Relaxed crystal structures

Y5Si3N9 (Cmce), relaxed in r2SCAN:
{"group": "Cmce", "cell": {"a": 10.281, "b": 10.913, "c": 15.314}, "sites": [["Y", "8d", 0.2053, 0, 0], ["Y", "8f", 0, 0.004, 0.1692], ["Y", "8f", 0, 0.01, 0.6093], ["Y", "16g", 0.2073, 0.2368, 0.3694], ["Si", "8e", 0.25, 0.4626, 0.25], ["Si", "8f", 0, 0.2374, 0.7243], ["Si", "8f", 0, 0.2433, 0.5156], ["N", "8f", 0, 0.1337, 0.9443], ["N", "8f", 0, 0.1481, 0.2997], ["N", "8f", 0, 0.2062, 0.1211], ["N", "16g", 0.1264, 0.1403, 0.738], ["N", "16g", 0.1346, 0.1451, 0.5026], ["N", "16g", 0.2307, 0.0364, 0.1519]]}

YMoN2 (C2/m), relaxed in r2SCAN:
{"group": "C2/m", "cell": {"a": 10.788, "b": 3.207, "c": 5.552, "beta": 99.21}, "sites": [["Y", "2b", 0, 0.5, 0], ["Y", "2c", 0, 0, 0.5], ["Mo", "4i", 0.2491, 0, 0.215], ["N", "4i", 0.3579, 0, 0.6213], ["N", "4i", 0.1285, 0, 0.8738]]}

Y3Si5ON9 (Pbcm), relaxed in r2SCAN:
{"group": "Pbcm", "cell": {"a": 4.974, "b": 16.15, "c": 10.664}, "sites": [["Y", "4d", 0.2961, 0.204, 0.25], ["Y", "8e", 0.3375, 0.0999, 0.5713], ["Si", "4c", 0.8176, 0.25, 0], ["Si", "4d", 0.2511, 0.83, 0.25], ["Si", "4d", 0.3901, 0.027, 0.25], ["Si", "8e", 0.1042, 0.5762, 0.1037], ["O", "4d", 0.0818, 0.3329, 0.25], ["N", "4a", 0, 0, 0], ["N", "4d", 0.0588, 0.0629, 0.25], ["N", "4d", 0.404, 0.9242, 0.25], ["N", "8e", 0.0231, 0.1706, 0.056], ["N", "8e", 0.3895, 0.7176, 0.621], ["N", "8e", 0.4471, 0.5676, 0.1203]]}

Y2Si3O3N4 (P-421m), relaxed in PBEsol:
{"group": "P-42_1m", "cell": {"a": 7.578, "c": 4.883}, "sites": [["Y", "4e", 0.1698, 0.6698, 0.4969], ["Si", "2a", 0, 0, 0], ["Si", "4e", 0.3546, 0.8546, 0.0548], ["O", "2c", 0, 0.5, 0.8133], ["O", "4e", 0.3691, 0.8691, 0.719], ["N", "8f", 0.0767, 0.1672, 0.7893]]}

Y2Si3O3N4 (P21), relaxed in r2SCAN:
{"group": "P2_1", "cell": {"a": 7.708, "b": 7.492, "c": 4.919, "beta": 87.98}, "sites": [["Y", "2a", 0.9093, 0.6702, 0.517], ["Y", "2a", 0.5682, 0.3576, 0.4764], ["Si", "2a", 0.7562, -0.0006, 0.0188], ["Si", "2a", 0.1077, 0.8639, 0.0556], ["Si", "2a", 0.397, 0.1465, 0.0555], ["O", "2a", 0.1124, 0.8649, 0.7219], ["O", "2a", 0.3943, 0.1461, 0.7188], ["O", "2a", 0.858, 0.1578, 0.8199], ["N", "2a", 0.7345, 0.4855, 0.8129], ["N", "2a", 0.6824, 0.8409, 0.7997], ["N", "2a", 0.9185, 0.9246, 0.2188], ["N", "2a", 0.5927, 0.1039, 0.1977]]}

Y3MgN2 (P63/mmc), relaxed in r2SCAN:
{"group": "P6_3/mmc", "cell": {"a": 3.475, "c": 22.491}, "sites": [["Y", "2a", 0, 0, 0], ["Y", "4f", "1/3", "2/3", 0.1209], ["Mg", "2b", 0, 0, 0.25], ["N", "4f", "1/3", "2/3", 0.5651]]}

Y3InN2 (P63/mmc), relaxed in LDA:
{"group": "P6_3/mmc", "cell": {"a": 3.435, "c": 21.121}, "sites": [["Y", "2a", 0, 0, 0], ["Y", "4f", "1/3", "2/3", 0.1266], ["In", "2b", 0, 0, 0.25], ["N", "4f", "1/3", "2/3", 0.5682]]}

YWN2 (C2/m), relaxed in r2SCAN:
{"group": "C2/m", "cell": {"a": 10.781, "b": 3.209, "c": 5.525, "beta": 99.16}, "sites": [["Y", "2b", 0, 0.5, 0], ["Y", "2c", 0, 0, 0.5], ["W", "4i", 0.2499, 0, 0.2166], ["N", "4i", 0.3546, 0, 0.6185], ["N", "4i", 0.1287, 0, 0.8726]]}

ScMoN2 (C2/m), relaxed in r2SCAN:
{"group": "C2/m", "cell": {"a": 10.449, "b": 3.061, "c": 5.311, "beta": 99.35}, "sites": [["Sc", "2b", 0, 0.5, 0], ["Sc", "2c", 0, 0, 0.5], ["Mo", "4i", 0.25, 0, 0.2162], ["N", "4i", 0.3672, 0, 0.6219], ["N", "4i", 0.1178, 0, 0.8698]]}
